Relaxed crystal structures

Gd2O3 (C2/m), relaxed in PBE:
{"group": "C2/m", "cell": {"a": 14.263, "b": 3.576, "c": 8.805, "beta": 100.41}, "sites": [["Gd", "4i", 0.6348, 0, 0.4893], ["Gd", "4i", 0.6911, 0, 0.1376], ["Gd", "4i", 0.9679, 0, 0.1864], ["O", "4i", 0.1279, 0, 0.2826], ["O", "4i", 0.8249, 0, 0.0294], ["O", "4i", 0.7947, 0, 0.3766], ["O", "4i", 0.4714, 0, 0.343], ["O", "2b", 0, 0.5, 0]]}

GdMnO3 (Pnma), relaxed in PBE:
{"group": "Pnma", "cell": {"a": 5.923, "b": 7.453, "c": 5.355}, "sites": [["Gd", "4c", 0.0833, 0.25, 0.9825], ["Mn", "4b", 0, 0, 0.5], ["O", "4c", 0.4666, 0.25, 0.1074], ["O", "8d", 0.3263, 0.0515, 0.7056]]}

EuGd2O4 (Cmcm), relaxed in PBE:
{"group": "Cmcm", "cell": {"a": 3.41, "b": 11.348, "c": 11.142}, "sites": [["Eu", "4c", 0, 0.3856, 0.25], ["Gd", "8f", 0, 0.1319, 0.0728], ["O", "4c", 0, 0.0346, 0.25], ["O", "8f", 0, 0.2327, 0.6126], ["O", "4b", 0, 0.5, 0]]}

Gd3AlO6 (Cmc21), relaxed in PBE:
{"group": "Cmc2_1", "cell": {"a": 9.014, "b": 11.3, "c": 5.46}, "sites": [["Gd", "8b", 0.1928, 0.1064, 0.44], ["Gd", "4a", 0, 0.3962, 0.3965], ["Al", "4a", 0, 0.1938, -0.0228], ["O", "8b", 0.1599, 0.4857, 0.6705], ["O", "8b", 0.152, 0.2613, 0.1372], ["O", "4a", 0, 0.0463, 0.0989], ["O", "4a", 0, 0.2132, 0.6529]]}

Gd3SbO3 (C2/m), relaxed in PBE:
{"group": "C2/m", "cell": {"a": 13.394, "b": 3.898, "c": 11.967, "beta": 118.5}, "sites": [["Gd", "4i", 0.8717, 0, 0.6], ["Gd", "4i", 0.1203, 0, 0.9425], ["Gd", "4i", 0.3436, 0, 0.2934], ["Sb", "4i", 0.6186, 0, 0.1793], ["O", "4i", 0.0629, 0, 0.6945], ["O", "4i", 0.3099, 0, 0.0912], ["O", "4i", 0.3363, 0, 0.4856]]}

Gd3FeO6 (Cmc21), relaxed in PBE:
{"group": "Cmc2_1", "cell": {"a": 9.029, "b": 11.332, "c": 5.513}, "sites": [["Gd", "8b", 0.1929, 0.1058, 0.44], ["Gd", "4a", 0, 0.3968, 0.3947], ["Fe", "4a", 0, 0.1925, 0.9727], ["O", "8b", 0.1603, 0.4848, 0.6683], ["O", "8b", 0.1572, 0.2632, 0.1493], ["O", "4a", 0, 0.0407, 0.1211], ["O", "4a", 0, 0.2154, 0.633]]}

Gd5Mn2O12 (C2/m), relaxed in PBE:
{"group": "C2/m", "cell": {"a": 12.411, "b": 5.796, "c": 7.344, "beta": 107.12}, "sites": [["Gd", "4i", 0.1933, 0, 0.3561], ["Gd", "4i", 0.1925, 0, 0.8352], ["Gd", "2d", 0, 0.5, 0.5], ["Mn", "4g", 0, 0.2574, 0], ["O", "8j", 0.1573, 0.241, 0.0779], ["O", "8j", 0.1532, 0.2507, 0.5769], ["O", "4i", -0.0004, 0, 0.174], ["O", "4i", 0.0004, 0.5, 0.1715]]}

Gd2MnO5 (C2/m), relaxed in PBE:
{"group": "C2/m", "cell": {"a": 12.644, "b": 5.829, "c": 8.186, "beta": 135.22}, "sites": [["Gd", "4i", 0.3276, 0, 0.4152], ["Gd", "4i", 0.1381, 0, 0.8127], ["Mn", "4g", 0, 0.2565, 0], ["O", "8j", 0.1881, 0.2411, 0.0949], ["O", "4h", 0, 0.2535, 0.5], ["O", "4i", 0.0703, 0, 0.2175], ["O", "4i", 0.071, 0.5, 0.2131]]}
